Relaxed structures from a DFT study of gaseous BMe2(SiCl3); name: dimethyl(trichlorosilyl)borane

They can include metastable forms and fragments. An ion may have rearranged or come apart. Learned potentials proposed many of the starting structures.

The neutral form of BMe2(SiCl3) (1 B, 2 C, 3 Cl, 6 H and 1 Si atoms, singlet), relaxed in ωB97X-D3(BJ):
13
pbc="F F F"
B -0.228 -0.108 0.051
C -0.459 -1.448 -0.717
H -1.517 -1.66 -0.939
H 0.151 -1.581 -1.624
H -0.12 -2.233 -0.01
C -1.327 0.602 0.901
H -1.704 1.424 0.258
H -0.948 1.095 1.809
H -2.193 -0.033 1.147
Cl 1.66 1.696 -1.949
Si 1.586 0.748 -0.134
Cl 2.01 2.139 1.304
Cl 3.088 -0.642 -0.097

The cation of BMe2(SiCl3) (1 B, 2 C, 3 Cl, 6 H and 1 Si atoms, charge +1, doublet), relaxed in ωB97X-D3(BJ):
13
pbc="F F F"
B -0.496 -0.243 0.032
C -0.378 -1.533 -0.764
H -1.387 -1.938 -0.965
H 0.165 -1.426 -1.716
H 0.177 -2.273 -0.157
C -1.355 0.675 0.888
H -2.412 0.356 0.831
H -1.284 1.736 0.596
H -1.026 0.609 1.942
Cl 1.336 1.858 -1.796
Si 1.716 0.848 -0.119
Cl 1.906 1.959 1.518
Cl 3.038 -0.626 -0.291

The anion of BMe2(SiCl3) (1 B, 2 C, 3 Cl, 6 H and 1 Si atoms, charge -1, doublet), relaxed in ωB97X-D3(BJ):
13
pbc="F F F"
B -0.165 -0.119 0.074
C -0.479 -1.509 -0.662
H -1.251 -1.387 -1.45
H 0.399 -1.974 -1.142
H -0.892 -2.253 0.049
C -1.337 0.611 0.888
H -2.178 0.898 0.223
H -1.017 1.527 1.415
H -1.775 -0.065 1.65
Cl 1.901 2.066 -1.821
Si 1.524 0.741 -0.172
Cl 2.11 2.021 1.396
Cl 3.162 -0.558 -0.447

The neutral form of BMe(SiCl3) (1 B, 1 C, 3 Cl, 3 H and 1 Si atoms, doublet), relaxed in ωB97X-D3(BJ):
9
pbc="F F F"
B -0.682 0.169 0.22
C -1.004 -1.276 0.618
H -2.046 -1.47 0.879
H -0.399 -1.456 1.523
H -0.662 -2.007 -0.123
Cl 0.072 2.538 -1.937
Si 0.79 1.199 -0.582
Cl 1.7 2.196 0.949
Cl 2.231 0.107 -1.547

The cation of BMe(SiCl3) (1 B, 1 C, 3 Cl, 3 H and 1 Si atoms, charge +1, singlet), relaxed in ωB97X-D3(BJ):
9
pbc="F F F"
B -0.15 -0.224 0.094
C -0.887 -1.391 0.606
H -1.778 -1.062 1.162
H -0.244 -1.976 1.281
H -1.206 -2.034 -0.228
Cl -0.409 2.315 -1.811
Si 0.878 1.383 -0.604
Cl 1.347 2.408 1.043
Cl 2.447 0.58 -1.543

The anion of BMe(SiCl3) (1 B, 1 C, 3 Cl, 3 H and 1 Si atoms, charge -1, triplet), relaxed in ωB97X-D3(BJ):
9
pbc="F F F"
B -0.622 0.03 0.154
C -0.89 -1.432 0.688
H -1.93 -1.579 1.004
H -0.26 -1.675 1.556
H -0.683 -2.193 -0.077
Cl -0.139 3.137 -0.968
Si 0.616 1.222 -0.549
Cl 2.342 1.726 0.594
Cl 1.566 0.764 -2.401
